Relaxed structures: C2/c SrAl4O7(001) on Fd-3m C(100)

1 cell of SrAl4O7(001) on 9 of C(100), with [110] along [011]; the film is strained by +2.1% and −4.7% in the plane and +1.0% along its normal. The learned potential PET-MAD placed the film on the substrate, for up to three pairs of terminations. DFT then relaxed up to 6 Å on each side of the interface, with the rest of the substrate held and the rest of the film rigid, and the same atoms of each slab alone.

The interface (28 Al, 144 C, 18 H, 49 O and 7 Sr atoms), relaxed in r2SCAN+rVV10:
246
Lattice="-7.5494 0 0 -2.5165 -7.5494 0 0 0 48" pbc="T T F"
H -7.795 -6.29 7.426
H -5.279 -6.29 7.426
H -2.762 -6.29 7.426
H -7.795 -3.773 7.426
H -5.279 -3.773 7.426
H -2.762 -3.773 7.426
H -7.795 -1.257 7.426
H -5.279 -1.257 7.426
H -2.762 -1.257 7.426
H -8.911 -6.294 8.191
H -6.395 -6.294 8.191
H -3.878 -6.294 8.191
H -6.395 -3.777 8.191
H -3.878 -3.777 8.191
H -1.362 -3.777 8.191
H -6.395 -1.261 8.191
H -3.878 -1.261 8.191
H -1.362 -1.261 8.191
C -7.401 -6.29 8.443
C -4.884 -6.29 8.443
C -2.368 -6.29 8.443
C -7.401 -3.774 8.443
C -4.884 -3.774 8.443
C -2.368 -3.774 8.443
C -7.401 -1.257 8.443
C -4.884 -1.257 8.443
C -2.368 -1.257 8.443
C -7.554 -5.032 9.278
C -5.038 -5.032 9.278
C -2.522 -5.032 9.278
C -7.554 -2.516 9.278
C -5.038 -2.516 9.278
C -2.522 -2.516 9.278
C -5.038 0.001 9.278
C -2.522 0.001 9.278
C -0.005 0.001 9.278
C -8.809 -5.032 10.177
C -6.293 -5.032 10.177
C -3.776 -5.032 10.177
C -6.293 -2.516 10.177
C -3.776 -2.516 10.177
C -1.26 -2.516 10.177
C -6.293 0 10.177
C -3.776 0 10.177
C -1.26 0 10.177
C -8.807 -6.291 11.06
C -6.291 -6.291 11.06
C -3.774 -6.291 11.06
C -6.291 -3.775 11.06
C -3.774 -3.775 11.06
C -1.258 -3.775 11.06
C -6.291 -1.258 11.06
C -3.774 -1.258 11.06
C -1.258 -1.258 11.06
C -7.55 -6.291 11.948
C -5.033 -6.291 11.948
C -2.517 -6.291 11.948
C -7.55 -3.775 11.948
C -5.033 -3.775 11.948
C -2.517 -3.775 11.948
C -7.549 -1.259 11.948
C -5.033 -1.259 11.948
C -2.517 -1.259 11.948
C -7.549 -5.033 12.834
C -5.033 -5.033 12.834
C -2.517 -5.033 12.834
C -7.549 -2.517 12.834
C -5.033 -2.517 12.834
C -2.517 -2.517 12.834
C -5.033 0 12.834
C -2.517 0 12.834
C 0 0 12.834
C -8.808 -5.033 13.724
C -6.291 -5.033 13.724
C -3.775 -5.033 13.724
C -6.291 -2.517 13.724
C -3.775 -2.517 13.724
C -1.258 -2.517 13.724
C -6.291 0 13.724
C -3.775 0 13.724
C -1.258 0 13.724
C -8.808 -6.291 14.613
C -6.291 -6.291 14.613
C -3.775 -6.291 14.613
C -6.291 -3.775 14.613
C -3.775 -3.775 14.613
C -1.258 -3.775 14.613
C -6.291 -1.258 14.613
C -3.775 -1.258 14.613
C -1.258 -1.258 14.613
C -7.549 -6.291 15.503
C -5.033 -6.291 15.503
C -2.517 -6.291 15.503
C -7.549 -3.775 15.503
C -5.033 -3.775 15.503
C -2.517 -3.775 15.503
C -7.549 -1.258 15.503
C -5.033 -1.258 15.503
C -2.517 -1.258 15.503
C -7.549 -5.033 16.393
C -5.033 -5.033 16.393
C -2.517 -5.033 16.393
C -7.549 -2.517 16.393
C -5.033 -2.517 16.393
C -2.517 -2.517 16.393
C -5.033 0 16.393
C -2.517 0 16.393
C 0 0 16.393
C -8.808 -5.033 17.283
C -6.291 -5.033 17.283
C -3.775 -5.033 17.283
C -6.291 -2.517 17.283
C -3.775 -2.517 17.283
C -1.258 -2.517 17.283
C -6.291 0 17.283
C -3.775 0 17.283
C -1.258 0 17.283
C -8.814 -6.293 18.174
C -6.29 -6.295 18.155
C -3.772 -6.291 18.193
C -6.3 -3.774 18.159
C -3.77 -3.776 18.174
C -1.263 -3.775 18.186
C -3.773 -1.269 18.17
C -1.253 -1.255 18.169
C -6.29 -1.243 18.17
C -7.548 -6.306 19.016
C -5.041 -3.777 19.026
C -5.039 -6.301 19.062
C -2.514 -6.293 19.122
C -7.554 -3.766 19.06
C -2.515 -3.787 19.108
C -5.034 -1.258 19.052
C -2.503 -1.279 19.06
C -7.55 -1.215 19.064
C -7.528 -7.515 19.915
C -7.54 -5.104 19.898
C -5.06 -4.992 19.918
C -5.061 -2.558 19.911
C -7.546 -2.418 19.93
C -2.528 -0.057 19.939
C -10.058 -7.544 20.035
C -2.497 -5.042 20.036
C -2.51 -2.526 19.981
C -6.299 -5.061 20.817
C -3.828 -2.504 20.821
C -3.77 -0.015 20.818
C -8.715 -7.522 20.882
C -8.73 -5.099 20.935
C -3.843 -5.036 20.886
C -6.292 -2.487 20.854
C -1.211 -2.469 20.921
C -1.32 -0.027 20.949
C -8.23 -3.782 21.545
C -6.829 -3.777 21.477
C -5.938 -6.304 21.642
C -3.84 -3.747 21.616
C -4.251 -6.289 21.712
C -4.141 -1.272 21.66
C -5.847 -1.235 21.703
C -8.697 -6.341 21.812
C -1.418 -1.263 21.814
O -3.877 -3.631 22.865
O -6.392 -1.135 22.971
O -3.754 -6.261 23.098
Al -2.959 -1.27 23.329
Al -7.03 -6.197 23.364
Al -9.622 -7.079 23.604
O -6.197 -4.664 23.833
Al -4.526 -4.909 23.992
Sr -7.688 -2.796 24.136
O -6.105 -7.456 24.21
O -8.465 -6.023 24.519
O -2.447 -2.311 24.684
O -0.258 -0.302 25.129
O -4.076 -4.399 25.609
Al -2.723 -3.327 26.069
O -6.236 -2.421 26.051
Al -8.077 -5.724 26.22
O -6.38 -5.488 26.441
Sr -2.566 -0.087 26.394
Al -5.607 -3.957 26.508
O -8.906 -4.242 26.606
Al -6.965 -0.924 26.561
O -8.414 -7.194 27.19
O -3.159 -2.326 27.428
O -0.486 -1.159 27.945
O -5.333 -3.744 28.248
O -4.602 -6.569 28.621
Al -4.171 -2.508 28.827
Al -8.053 -7.102 28.963
Sr -8.609 -3.405 29.04
O -7.302 -5.545 29.052
Al -5.599 -5.273 29.141
Al -0.956 -0.126 29.305
O -4.766 -1.014 29.465
O -9.546 -6.903 29.908
O -3.304 -3.291 30.138
O -1.493 -1.071 30.666
O -5.315 -5.01 30.896
O -7.576 -3.347 31.337
Al -3.839 -4.236 31.499
Al -9.261 -6.639 31.663
O -7.558 -6.365 31.742
Al -6.809 -4.808 31.84
Sr -3.736 -0.957 31.762
Al -0.625 -1.855 31.977
O -2.709 -5.342 32.181
O -7.012 -0.618 32.556
O -4.313 -3.177 32.817
O -1.665 -2.076 33.358
O -6.519 -4.633 33.618
O -5.788 -7.458 33.992
Al -5.357 -3.397 34.197
Al -6.723 -0.442 34.334
O -8.488 -6.435 34.422
Sr -2.246 -4.295 34.41
Al -6.785 -6.163 34.512
Al -2.142 -1.015 34.675
O -5.952 -1.904 34.836
O -0.666 -0.243 35.279
O -4.49 -4.181 35.508
O -2.64 -1.878 36.116
O -6.492 -5.877 36.258
O -8.704 -4.14 36.546
Al -5.004 -5.14 36.886
Al -0.357 -0.006 37.007
O -8.742 -7.218 37.078
Al -8.042 -5.634 37.114
Sr -4.955 -1.874 37.164
Al -1.689 -2.712 37.358
O -3.912 -6.309 37.579
O -8.017 -1.495 37.989
O -5.413 -4.136 38.26
O -7.916 -5.286 38.829
O -2.745 -2.904 38.758
O -4.273 -0.593 39.226
Al -6.601 -4.29 39.555
Al -2.87 -1.435 39.618
Al -7.523 -1.231 39.848
Al -7.56 -6.715 39.876
Sr -3.76 -5.783 39.936
O -9.194 -7.276 40.21
O -6.887 -2.756 40.237
O -1.571 -0.715 40.415
O -6.214 -5.711 40.569

The strained slab of C2/c SrAl4O7(001) alone (28 Al, 49 O and 7 Sr atoms), relaxed in r2SCAN+rVV10:
84
Lattice="-7.5494 0 0 -2.5165 -7.5494 0 0 0 30.72" pbc="T T F"
O -8.652 -7.527 6.528
O -4.646 -2.945 6.743
O -3.547 -5.83 6.844
O -6.358 -5.051 6.939
Al -7.299 -6.523 7.207
Sr -7.074 -2.405 7.213
Al -4.682 -4.652 7.274
Al -3.549 -1.896 7.49
Al -2.3 -6.722 7.557
O -3.717 -0.243 7.816
O -8.525 -5.814 8.335
O -2.168 -2.537 8.298
O -0.293 -0.299 8.832
O -4.187 -4.254 9.088
O -6.335 -2.469 9.558
Al -2.695 -3.463 9.716
Al -8.097 -5.701 10.012
O -6.389 -5.457 10.024
Sr -2.507 -0.03 9.993
Al -5.593 -3.933 10.113
Al -6.974 -0.977 10.2
O -1.598 -4.467 10.585
O -8.349 -7.287 10.819
O -3.202 -2.304 10.969
O -0.469 -1.198 11.588
O -5.297 -3.756 11.868
O -4.566 -6.582 12.242
Al -4.135 -2.521 12.447
Al -8.017 -7.115 12.584
O -7.266 -5.558 12.673
Sr -8.573 -3.418 12.661
Al -5.563 -5.286 12.762
Al -0.92 -0.139 12.925
O -4.73 -1.027 13.086
O -9.51 -6.916 13.529
O -3.268 -3.304 13.759
O -1.457 -1.084 14.287
O -5.279 -5.023 14.517
O -7.54 -3.36 14.958
Al -3.803 -4.249 15.12
Al -9.225 -6.652 15.284
O -7.522 -6.378 15.363
Sr -3.7 -0.97 15.383
Al -6.772 -4.821 15.461
Al -8.138 -1.868 15.598
O -2.673 -5.355 15.802
O -6.976 -0.631 16.176
O -4.277 -3.19 16.438
O -1.629 -2.089 16.979
O -6.483 -4.646 17.239
O -5.752 -7.471 17.613
Al -5.321 -3.41 17.818
O -8.452 -6.448 18.043
Sr -2.21 -4.308 18.031
Al -6.687 -0.455 17.955
Al -6.749 -6.175 18.132
Al -2.106 -1.028 18.296
O -5.916 -1.916 18.457
O -0.63 -0.256 18.9
O -4.454 -4.194 19.129
O -2.604 -1.89 19.737
O -6.456 -5.89 19.879
O -8.668 -4.153 20.167
Al -4.968 -5.152 20.507
Al -0.321 -0.019 20.627
O -8.705 -7.231 20.699
Al -8.006 -5.647 20.735
Sr -4.919 -1.887 20.785
Al -1.653 -2.725 20.979
O -3.876 -6.322 21.2
O -7.981 -1.508 21.609
O -5.377 -4.149 21.881
O -7.88 -5.299 22.45
O -2.709 -2.917 22.379
O -4.237 -0.606 22.847
Al -6.565 -4.303 23.176
Al -2.834 -1.448 23.239
Al -7.524 -6.728 23.497
Al -7.487 -1.244 23.468
Sr -3.724 -5.796 23.557
O -9.158 -7.289 23.831
O -6.851 -2.769 23.858
O -1.535 -0.728 24.036
O -6.178 -5.724 24.19
